Relaxed structures: Fm-3m SrO(100) on R3m GeTe(11-20)

6 cells of SrO(100) on 3 of GeTe(11-20), with [011] along [1-100]; the film is strained by −0.7% and −1.6% in the plane and +0.8% along its normal. The learned potential PET-MAD placed the film on the substrate, for up to three pairs of terminations. DFT then relaxed up to 6 Å on each side of the interface, with the rest of the substrate held and the rest of the film rigid, and the same atoms of each slab alone.

The strained slab of Fm-3m SrO(100) alone (42 O and 42 Sr atoms), relaxed in r2SCAN+rVV10:
84
Lattice="-4.0385 6.0019 0 -8.92 -6.0019 0 0 0 28.8" pbc="T T F"
O -8.345 -3.473 6.72
Sr -10.841 -2.972 6.659
O -5.371 -1.472 6.72
Sr -7.868 -0.971 6.659
O -10.364 -0.472 6.72
Sr -12.86 0.029 6.659
O -2.398 0.528 6.72
Sr -4.894 1.029 6.659
O -7.391 1.529 6.72
Sr -9.887 2.03 6.659
O -4.417 3.529 6.72
Sr -6.914 4.03 6.659
Sr -8.345 -3.471 9.221
O -10.841 -2.971 9.195
Sr -5.371 -1.471 9.221
O -7.868 -0.971 9.195
Sr -10.364 -0.47 9.221
O -12.86 0.03 9.195
Sr -2.398 0.53 9.221
O -4.894 1.03 9.195
Sr -7.391 1.53 9.221
O -9.887 2.03 9.195
Sr -4.417 3.531 9.221
O -6.914 4.031 9.195
O -8.344 -3.47 11.805
Sr -10.84 -2.97 11.805
O -5.37 -1.47 11.805
Sr -7.867 -0.969 11.805
O -10.363 -0.469 11.805
Sr -12.859 0.031 11.805
O -2.397 0.531 11.805
Sr -4.893 1.031 11.805
O -7.39 1.531 11.805
Sr -9.886 2.032 11.805
O -4.416 3.532 11.805
Sr -6.913 4.032 11.805
Sr -8.344 -3.47 14.4
O -10.84 -2.97 14.4
Sr -5.37 -1.47 14.4
O -7.867 -0.969 14.4
Sr -10.363 -0.469 14.4
O -12.859 0.031 14.4
Sr -2.397 0.531 14.4
O -4.893 1.031 14.4
Sr -7.39 1.531 14.4
O -9.886 2.032 14.4
Sr -4.416 3.532 14.4
O -6.913 4.032 14.4
O -8.344 -3.47 16.995
Sr -10.84 -2.97 16.995
O -5.37 -1.47 16.995
Sr -7.867 -0.969 16.995
O -10.363 -0.469 16.995
Sr -12.859 0.031 16.995
O -2.397 0.531 16.995
Sr -4.893 1.031 16.995
O -7.39 1.531 16.995
Sr -9.886 2.032 16.995
O -4.416 3.532 16.995
Sr -6.913 4.032 16.995
Sr -8.344 -3.471 19.59
O -10.842 -2.971 19.587
Sr -5.371 -1.47 19.59
O -7.869 -0.97 19.587
Sr -10.363 -0.47 19.59
O -12.861 0.03 19.587
Sr -2.397 0.531 19.59
O -4.895 1.03 19.587
Sr -7.39 1.531 19.59
O -9.888 2.031 19.587
Sr -4.417 3.532 19.59
O -6.915 4.031 19.587
O -8.345 -3.477 22.083
O -5.372 -1.476 22.083
O -10.365 -0.476 22.083
O -2.399 0.525 22.083
O -7.391 1.525 22.083
O -4.418 3.526 22.083
Sr -10.841 -2.973 22.159
Sr -7.868 -0.972 22.159
Sr -12.861 0.028 22.159
Sr -4.895 1.028 22.159
Sr -9.887 2.029 22.159
Sr -6.914 4.029 22.159
